Relaxed structures: I4/mmm Ca2ZnN2(001) on P2/c MgWO4(110)

6 cells of Ca2ZnN2(001) on 2 of MgWO4(110), with [1-10] along [001]; the film is strained by −2.5% and −3.2% in the plane and +1.2% along its normal. The learned potential PET-MAD placed the film on the substrate, for up to three pairs of terminations. DFT then relaxed up to 6 Å on each side of the interface, with the rest of the substrate held and the rest of the film rigid, and the same atoms of each slab alone.

The interface (48 Ca, 24 Mg, 48 N, 96 O, 24 W and 24 Zn atoms), relaxed in r2SCAN+rVV10:
264
Lattice="4.9077 0 0 -0.0712 14.6467 0 0 0 60.48" pbc="T T F"
O 4.141 1.623 6.847
O 3.62 5.766 6.76
O 4.105 8.947 6.847
O 3.585 13.089 6.76
Mg 3.893 3.64 7.418
Mg 3.857 10.963 7.418
W 3.621 0.046 7.567
W 3.585 7.37 7.567
O 1.949 0.399 7.957
O 1.914 7.723 7.957
O 0.702 4.314 8.059
O 0.666 11.637 8.059
O 4.423 7.082 9.13
O 4.387 14.405 9.13
O 2.916 3.335 9.162
O 2.88 10.659 9.162
W 1.337 4.274 9.704
W 1.301 11.598 9.704
Mg 1.281 0.541 9.827
Mg 1.245 7.864 9.827
O 0.424 2.377 9.996
O 2.045 5.898 9.964
O 0.389 9.7 9.996
O 2.009 13.221 9.964
O 4.675 4.605 10.745
O 4.639 11.929 10.745
O 3.01 1.111 10.831
O 2.974 8.434 10.831
Mg 3.738 6.408 10.993
Mg 3.703 13.732 10.993
W 3.785 2.708 11.051
W 3.749 10.032 11.051
O 2.236 3.671 11.542
O 2.2 10.994 11.542
O 0.565 0.013 11.714
O 0.529 7.337 11.714
O 4.506 2.608 12.687
O 4.47 9.931 12.687
O 2.833 6.281 12.824
O 2.797 13.604 12.824
W 1.28 7.255 13.334
W 1.245 14.578 13.334
Mg 1.298 3.538 13.38
Mg 1.262 10.861 13.38
O 2.052 1.552 13.556
O 0.379 5.346 13.594
O 2.016 8.876 13.556
O 0.343 12.67 13.594
O 4.671 0.247 14.388
O 2.998 4.041 14.426
O 4.636 7.57 14.388
O 2.963 11.364 14.426
Mg 3.752 2.055 14.602
W 3.734 5.661 14.648
Mg 3.716 9.378 14.602
W 3.699 12.985 14.648
O 2.182 6.636 15.159
O 2.146 13.959 15.159
O 0.544 2.986 15.295
O 0.509 10.309 15.295
O 4.47 5.57 16.281
O 4.435 12.893 16.281
O 2.833 1.92 16.418
O 2.797 9.243 16.418
W 1.28 2.894 16.929
W 1.245 10.218 16.929
Mg 1.262 6.501 16.974
Mg 1.227 13.824 16.974
O 0.379 0.985 17.188
O 2.016 4.515 17.151
O 0.343 8.309 17.188
O 1.981 11.838 17.151
O 4.636 3.209 17.983
O 2.963 7.003 18.02
O 4.6 10.533 17.983
O 2.927 14.327 18.02
W 3.734 1.301 18.242
Mg 3.716 5.018 18.197
W 3.699 8.624 18.242
Mg 3.681 12.341 18.197
O 2.182 2.275 18.753
O 2.146 9.598 18.753
O 0.509 5.948 18.89
O 0.473 13.271 18.89
O 4.47 1.209 19.875
O 4.434 8.533 19.875
O 2.797 4.882 20.012
O 2.761 12.206 20.012
W 1.245 5.857 20.523
W 1.209 13.18 20.523
Mg 1.262 2.14 20.569
Mg 1.227 9.463 20.569
O 2.016 0.154 20.745
O 1.981 7.477 20.745
O 0.343 3.948 20.782
O 0.308 11.271 20.782
O 2.963 2.643 21.614
O 4.6 6.172 21.577
O 2.927 9.966 21.614
O 4.565 13.495 21.577
Mg 3.716 0.657 21.791
W 3.699 4.263 21.837
Mg 3.681 7.98 21.791
W 3.663 11.586 21.837
O 2.146 5.238 22.347
O 2.111 12.561 22.347
O 0.509 1.587 22.484
O 0.473 8.911 22.484
O 4.396 4.128 23.488
O 4.453 11.552 23.452
O 2.754 7.852 23.583
O 2.779 0.509 23.761
W 1.22 1.408 24.111
Mg 1.185 5.05 24.127
W 1.219 8.87 24.103
Mg 1.289 12.515 24.188
O 0.258 6.889 24.338
O 1.995 10.474 24.277
O 1.949 3.016 24.474
O 0.359 14.263 24.58
O 2.819 5.573 25.229
O 4.608 9.147 25.181
Mg 3.743 10.985 25.242
O 4.609 1.769 25.321
W 3.615 7.178 25.337
Mg 3.686 3.592 25.447
O 3.007 12.981 25.405
W 3.74 14.602 25.808
O 2.057 8.217 25.865
O 0.425 4.643 26.037
O 0.536 11.766 26.027
O 2.289 0.781 26.394
O 4.185 7.164 27.009
O 2.986 10.617 27.042
O 2.888 3.787 27.323
Mg 0.912 8.054 27.447
O 4.537 14.423 27.395
W 1.414 4.741 27.534
W 1.404 11.212 27.475
Mg 1.594 0.009 28.232
O 1.684 6.418 28.184
O 0.529 9.828 28.221
O 1.669 12.672 28.451
O 0.496 3.858 28.725
N 1.844 0.3 30.251
Ca 4.29 0.223 30.387
Ca 1.855 2.775 30.449
Ca 1.996 7.419 30.527
Ca 4.424 9.92 30.489
Ca 4.42 5.04 30.587
Ca 1.894 12.374 30.722
N 4.446 7.505 30.853
N 1.976 9.962 30.852
N 4.309 2.523 31.026
N 1.994 5.079 30.98
N 4.338 12.513 30.992
Zn 1.855 0.332 32.208
Zn 4.402 7.515 32.672
Zn 1.943 9.929 32.67
Zn 4.335 2.594 32.803
Zn 1.961 5.06 32.771
Zn 4.33 12.41 32.781
N 1.916 0.185 34.037
N 4.359 7.506 34.505
N 1.891 9.96 34.5
Ca 4.375 0.185 34.606
N 4.367 2.608 34.628
N 1.911 5.051 34.586
N 4.325 12.403 34.608
Ca 1.911 2.624 34.714
Ca 1.907 7.504 34.73
Ca 4.348 9.948 34.73
Ca 1.872 12.392 34.701
Ca 4.37 5.06 34.759
Ca 1.932 0.183 36.943
Ca 4.374 2.624 36.943
Ca 1.909 5.065 36.943
Ca 4.351 7.506 36.943
Ca 1.885 9.947 36.943
Ca 4.327 12.388 36.943
N 4.387 0.183 37.177
N 1.921 2.624 37.177
N 4.363 5.065 37.177
N 1.897 7.506 37.177
N 4.339 9.947 37.177
N 1.873 12.388 37.177
Zn 4.386 0.183 39.004
Zn 1.92 2.624 39.004
Zn 4.362 5.065 39.004
Zn 1.897 7.506 39.004
Zn 4.339 9.947 39.004
Zn 1.873 12.388 39.004
N 4.387 0.183 40.832
N 1.921 2.624 40.832
N 4.363 5.066 40.832
N 1.898 7.507 40.832
N 4.34 9.948 40.832
N 1.874 12.389 40.832
Ca 1.933 0.183 41.063
Ca 4.375 2.624 41.063
Ca 1.909 5.066 41.063
Ca 4.351 7.507 41.063
Ca 1.885 9.948 41.063
Ca 4.327 12.389 41.063
Ca 4.386 0.183 43.283
Ca 1.921 2.624 43.283
Ca 4.362 5.065 43.283
Ca 1.897 7.506 43.283
Ca 4.339 9.947 43.283
Ca 1.873 12.388 43.283
N 1.933 0.183 43.517
N 4.375 2.624 43.517
N 1.909 5.065 43.517
N 4.351 7.506 43.517
N 1.885 9.947 43.517
N 4.327 12.388 43.517
Zn 1.932 0.183 45.344
Zn 4.374 2.624 45.344
Zn 1.909 5.065 45.344
Zn 4.35 7.506 45.344
Zn 1.885 9.947 45.344
Zn 4.327 12.388 45.344
N 1.933 0.183 47.172
N 4.375 2.624 47.172
N 1.909 5.066 47.172
N 4.351 7.507 47.172
N 1.886 9.948 47.172
N 4.328 12.389 47.172
Ca 4.386 0.183 47.403
Ca 1.921 2.624 47.403
Ca 4.363 5.066 47.403
Ca 1.897 7.507 47.403
Ca 4.339 9.948 47.403
Ca 1.873 12.389 47.403
Ca 1.933 0.182 49.599
Ca 4.375 2.623 49.599
Ca 1.909 5.064 49.599
Ca 4.351 7.506 49.599
Ca 1.885 9.947 49.599
Ca 4.327 12.388 49.599
N 4.387 0.181 49.82
N 1.921 2.622 49.82
N 4.363 5.063 49.82
N 1.898 7.504 49.82
N 4.34 9.945 49.82
N 1.874 12.386 49.82
Zn 4.388 0.186 51.639
Zn 1.922 2.627 51.639
Zn 4.364 5.068 51.639
Zn 1.899 7.509 51.639
Zn 4.341 9.95 51.639
Zn 1.875 12.391 51.639
N 4.388 0.188 53.465
N 1.923 2.629 53.465
N 4.365 5.07 53.465
N 1.899 7.511 53.465
N 4.341 9.952 53.465
N 1.875 12.394 53.465
Ca 1.936 0.189 53.745
Ca 4.378 2.63 53.745
Ca 1.913 5.071 53.745
Ca 4.355 7.512 53.745
Ca 1.889 9.953 53.745
Ca 4.331 12.394 53.745

The strained slab of I4/mmm Ca2ZnN2(001) alone (48 Ca, 48 N and 24 Zn atoms), relaxed in r2SCAN+rVV10:
120
Lattice="4.9077 0 0 -0.0712 14.6467 0 0 0 38.4" pbc="T T F"
Ca 4.38 0.175 7.64
Ca 1.914 2.616 7.64
Ca 4.356 5.057 7.64
Ca 1.89 7.499 7.64
Ca 4.332 9.94 7.64
Ca 1.867 12.381 7.64
N 1.926 0.175 7.891
N 4.368 2.617 7.89
N 1.902 5.058 7.891
N 4.344 7.499 7.891
N 1.878 9.94 7.891
N 4.32 12.381 7.89
Zn 1.925 0.173 9.717
Zn 4.367 2.614 9.717
Zn 1.901 5.055 9.717
Zn 4.343 7.496 9.717
Zn 1.877 9.938 9.717
Zn 4.319 12.379 9.717
N 1.924 0.17 11.539
N 4.366 2.612 11.539
N 1.9 5.053 11.54
N 4.342 7.494 11.539
N 1.876 9.935 11.54
N 4.318 12.376 11.539
Ca 4.378 0.171 11.774
Ca 1.912 2.612 11.774
Ca 4.354 5.053 11.774
Ca 1.888 7.494 11.774
Ca 4.33 9.935 11.774
Ca 1.865 12.376 11.774
Ca 1.923 0.171 13.97
Ca 4.365 2.612 13.97
Ca 1.9 5.053 13.97
Ca 4.341 7.494 13.97
Ca 1.876 9.935 13.97
Ca 4.318 12.376 13.97
N 4.378 0.17 14.204
N 1.912 2.612 14.204
N 4.354 5.053 14.204
N 1.888 7.494 14.204
N 4.33 9.935 14.204
N 1.864 12.376 14.204
Zn 4.377 0.17 16.031
Zn 1.911 2.611 16.031
Zn 4.353 5.052 16.031
Zn 1.888 7.494 16.031
Zn 4.33 9.935 16.031
Zn 1.864 12.376 16.031
N 4.378 0.171 17.859
N 1.912 2.612 17.859
N 4.354 5.053 17.859
N 1.888 7.494 17.859
N 4.33 9.936 17.859
N 1.865 12.377 17.859
Ca 1.924 0.171 18.09
Ca 4.365 2.612 18.09
Ca 1.9 5.053 18.09
Ca 4.342 7.494 18.09
Ca 1.876 9.935 18.09
Ca 4.318 12.377 18.09
Ca 4.377 0.171 20.31
Ca 1.911 2.612 20.31
Ca 4.353 5.053 20.31
Ca 1.888 7.494 20.31
Ca 4.33 9.935 20.31
Ca 1.864 12.376 20.31
N 1.924 0.17 20.544
N 4.366 2.612 20.544
N 1.9 5.053 20.544
N 4.342 7.494 20.544
N 1.876 9.935 20.544
N 4.318 12.376 20.544
Zn 1.923 0.17 22.371
Zn 4.365 2.611 22.371
Zn 1.899 5.052 22.371
Zn 4.341 7.494 22.371
Zn 1.876 9.935 22.371
Zn 4.318 12.376 22.371
N 1.924 0.171 24.199
N 4.366 2.612 24.199
N 1.9 5.053 24.199
N 4.342 7.494 24.199
N 1.877 9.936 24.199
N 4.319 12.377 24.199
Ca 4.377 0.171 24.43
Ca 1.912 2.612 24.43
Ca 4.354 5.053 24.43
Ca 1.888 7.494 24.43
Ca 4.33 9.935 24.43
Ca 1.864 12.377 24.43
Ca 1.924 0.17 26.625
Ca 4.366 2.611 26.625
Ca 1.9 5.052 26.625
Ca 4.342 7.493 26.625
Ca 1.876 9.934 26.625
Ca 4.318 12.376 26.625
N 4.378 0.169 26.847
N 1.912 2.61 26.847
N 4.354 5.051 26.847
N 1.889 7.492 26.847
N 4.33 9.933 26.847
N 1.865 12.374 26.847
Zn 4.379 0.173 28.666
Zn 1.913 2.614 28.666
Zn 4.355 5.056 28.666
Zn 1.889 7.497 28.666
Zn 4.332 9.938 28.666
Zn 1.866 12.379 28.666
N 4.379 0.176 30.492
N 1.914 2.617 30.492
N 4.356 5.058 30.492
N 1.89 7.499 30.492
N 4.332 9.94 30.492
N 1.866 12.381 30.492
Ca 1.927 0.176 30.772
Ca 4.369 2.617 30.772
Ca 1.904 5.058 30.772
Ca 4.346 7.5 30.772
Ca 1.88 9.941 30.772
Ca 4.322 12.382 30.772

The interface (48 Ca, 24 Mg, 48 N, 96 O, 24 W and 24 Zn atoms), relaxed in r2SCAN+rVV10:
264
Lattice="4.9077 0 0 -0.0712 14.6467 0 0 0 61.44" pbc="T T F"
O 0.695 4.562 6.769
O 0.66 11.885 6.769
O 2.887 3.343 8.008
O 2.851 10.666 8.008
W 1.377 4.323 8.303
W 1.342 11.646 8.303
O 0.525 2.422 8.711
O 2.063 6.041 8.659
O 0.489 9.745 8.711
O 2.028 13.364 8.659
Mg 1.477 0.68 8.869
Mg 1.441 8.003 8.869
O 3.265 1.077 9.522
O 4.712 4.629 9.487
O 3.229 8.4 9.522
O 4.677 11.952 9.487
W 3.843 2.811 9.804
W 3.807 10.135 9.804
Mg 3.684 6.301 9.896
Mg 3.649 13.624 9.896
O 2.331 3.688 10.41
O 2.296 11.011 10.41
O 0.55 7.303 10.522
O 0.515 14.626 10.522
O 4.561 2.617 11.452
O 4.526 9.94 11.452
O 2.819 6.275 11.67
O 2.783 13.598 11.67
Mg 1.321 3.545 12.151
W 1.272 7.258 12.174
Mg 1.285 10.868 12.151
W 1.236 14.581 12.174
O 2.065 1.538 12.359
O 0.365 5.347 12.415
O 2.029 8.861 12.359
O 0.33 12.671 12.415
O 4.671 0.247 13.21
O 2.998 4.041 13.248
O 4.636 7.57 13.21
O 2.963 11.364 13.248
Mg 3.752 2.055 13.425
Mg 3.716 9.378 13.425
W 3.734 5.661 13.47
W 3.699 12.985 13.47
O 2.182 6.636 13.981
O 2.146 13.959 13.981
O 0.544 2.986 14.118
O 0.509 10.309 14.118
O 4.47 5.57 15.103
O 4.435 12.893 15.103
O 2.833 1.92 15.24
O 2.797 9.243 15.24
W 1.28 2.894 15.751
Mg 1.262 6.501 15.796
W 1.245 10.218 15.751
Mg 1.227 13.824 15.796
O 0.379 0.985 16.01
O 2.016 4.515 15.973
O 0.343 8.309 16.01
O 1.981 11.838 15.973
O 4.636 3.209 16.805
O 2.963 7.003 16.842
O 4.6 10.533 16.805
O 2.927 14.327 16.842
Mg 3.716 5.018 17.019
Mg 3.681 12.341 17.019
W 3.734 1.301 17.064
W 3.699 8.624 17.064
O 2.182 2.275 17.575
O 2.146 9.598 17.575
O 0.509 5.948 17.712
O 0.473 13.271 17.712
O 4.47 1.209 18.698
O 4.434 8.533 18.698
O 2.797 4.882 18.834
O 2.761 12.206 18.834
W 1.245 5.857 19.345
W 1.209 13.18 19.345
Mg 1.262 2.14 19.391
Mg 1.227 9.463 19.391
O 2.016 0.154 19.567
O 0.343 3.948 19.605
O 1.981 7.477 19.567
O 0.308 11.271 19.605
O 2.963 2.643 20.436
O 4.6 6.172 20.399
O 2.927 9.966 20.436
O 4.565 13.495 20.399
Mg 3.716 0.657 20.613
Mg 3.681 7.98 20.613
W 3.699 4.263 20.659
W 3.663 11.586 20.659
O 2.146 5.238 21.169
O 2.111 12.561 21.169
O 0.509 1.587 21.306
O 0.473 8.911 21.306
O 4.435 4.172 22.292
O 4.399 11.495 22.292
O 2.797 0.521 22.429
O 2.761 7.845 22.429
W 1.245 1.496 22.939
W 1.209 8.819 22.939
Mg 1.227 5.102 22.985
Mg 1.191 12.426 22.985
O 1.981 3.117 23.162
O 0.308 6.911 23.199
O 1.945 10.44 23.162
O 0.272 14.234 23.199
O 4.617 1.808 24.02
O 4.58 9.136 24.011
O 2.908 5.597 24.075
O 2.878 12.92 24.074
Mg 3.643 3.596 24.243
W 3.663 7.222 24.21
Mg 3.616 10.925 24.238
W 3.631 14.546 24.226
O 2.159 0.89 24.748
O 2.124 8.215 24.744
O 0.409 4.53 24.984
O 0.395 11.855 24.99
O 4.388 7.173 25.889
O 4.338 14.486 25.916
O 2.65 3.446 26.079
O 2.654 10.772 26.081
Mg 1.235 0.815 26.463
Mg 1.216 8.126 26.461
W 1.101 4.342 26.625
W 1.105 11.667 26.618
O 0.226 2.516 26.91
O 1.686 6.069 26.934
O 0.248 9.835 26.907
O 1.675 13.394 26.937
Mg 3.498 6.467 27.479
Mg 3.469 13.781 27.548
O 4.426 4.723 27.735
O 2.842 8.425 27.749
O 4.452 12.037 27.744
O 2.841 1.115 27.773
W 3.541 2.818 28.032
W 3.568 10.117 28.033
O 2.048 3.784 28.486
O 2.118 11.116 28.507
O 4.306 2.569 29.573
O 4.349 9.84 29.561
Ca 0.737 3.798 31.283
Ca 0.652 8.787 31.432
Ca 3.186 11.13 31.374
Ca 3.295 1.445 31.484
Ca 0.764 13.592 31.477
Ca 3.141 6.278 31.56
N 0.682 6.285 31.716
N 3.219 13.602 31.674
N 0.848 1.366 31.886
N 3.171 3.879 31.892
N 3.099 8.697 31.891
N 0.746 11.204 31.907
Zn 3.207 13.599 33.518
Zn 0.716 6.275 33.55
Zn 0.826 1.394 33.681
Zn 3.201 3.856 33.685
Zn 3.15 8.72 33.686
Zn 0.747 11.18 33.698
N 0.754 6.281 35.389
N 3.187 13.605 35.359
N 0.791 1.403 35.508
N 3.227 3.838 35.511
N 3.199 8.727 35.51
N 0.739 11.163 35.523
Ca 3.247 1.399 35.678
Ca 0.77 3.842 35.673
Ca 3.208 6.282 35.672
Ca 0.741 8.722 35.681
Ca 3.193 11.167 35.678
Ca 0.732 13.607 35.66
Ca 0.785 1.4 37.891
Ca 3.227 3.841 37.891
Ca 0.761 6.282 37.891
Ca 3.203 8.724 37.891
Ca 0.738 11.165 37.891
Ca 3.179 13.606 37.891
N 3.239 1.4 38.125
N 0.774 3.841 38.125
N 3.216 6.282 38.125
N 0.75 8.723 38.125
N 3.192 11.165 38.125
N 0.726 13.606 38.125
Zn 3.239 1.4 39.953
Zn 0.773 3.841 39.953
Zn 3.215 6.282 39.953
Zn 0.749 8.723 39.953
Zn 3.191 11.164 39.953
Zn 0.726 13.605 39.953
N 3.24 1.401 41.78
N 0.774 3.842 41.78
N 3.216 6.283 41.78
N 0.75 8.724 41.78
N 3.192 11.165 41.78
N 0.726 13.606 41.78
Ca 0.785 1.401 42.012
Ca 3.227 3.842 42.012
Ca 0.761 6.283 42.012
Ca 3.204 8.724 42.012
Ca 0.738 11.165 42.012
Ca 3.18 13.606 42.012
Ca 3.239 1.4 44.231
Ca 0.773 3.841 44.231
Ca 3.215 6.282 44.231
Ca 0.749 8.724 44.231
Ca 3.191 11.165 44.231
Ca 0.726 13.606 44.231
N 0.785 1.4 44.465
N 3.227 3.841 44.465
N 0.762 6.282 44.465
N 3.204 8.723 44.465
N 0.738 11.165 44.465
N 3.18 13.606 44.465
Zn 0.785 1.4 46.293
Zn 3.227 3.841 46.293
Zn 0.761 6.282 46.293
Zn 3.203 8.723 46.293
Zn 0.737 11.164 46.293
Zn 3.179 13.605 46.293
N 0.786 1.401 48.121
N 3.228 3.842 48.121
N 0.762 6.283 48.121
N 3.204 8.724 48.121
N 0.738 11.165 48.121
N 3.18 13.606 48.121
Ca 3.239 1.401 48.352
Ca 0.773 3.842 48.352
Ca 3.215 6.283 48.352
Ca 0.75 8.724 48.352
Ca 3.192 11.165 48.352
Ca 0.726 13.606 48.352
Ca 0.785 1.4 50.547
Ca 3.227 3.841 50.547
Ca 0.762 6.282 50.547
Ca 3.204 8.723 50.547
Ca 0.738 11.164 50.547
Ca 3.18 13.605 50.547
N 3.24 1.398 50.768
N 0.774 3.839 50.768
N 3.216 6.28 50.768
N 0.75 8.722 50.768
N 3.192 11.163 50.768
N 0.727 13.604 50.768
Zn 3.241 1.403 52.588
Zn 0.775 3.844 52.588
Zn 3.217 6.285 52.588
Zn 0.751 8.726 52.588
Zn 3.193 11.167 52.588
Zn 0.728 13.608 52.588
N 3.241 1.405 54.414
N 0.775 3.847 54.414
N 3.217 6.288 54.414
N 0.752 8.729 54.414
N 3.194 11.17 54.414
N 0.728 13.611 54.414
Ca 0.789 1.406 54.693
Ca 3.231 3.847 54.693
Ca 0.765 6.288 54.693
Ca 3.207 8.729 54.693
Ca 0.742 11.17 54.693
Ca 3.183 13.611 54.693
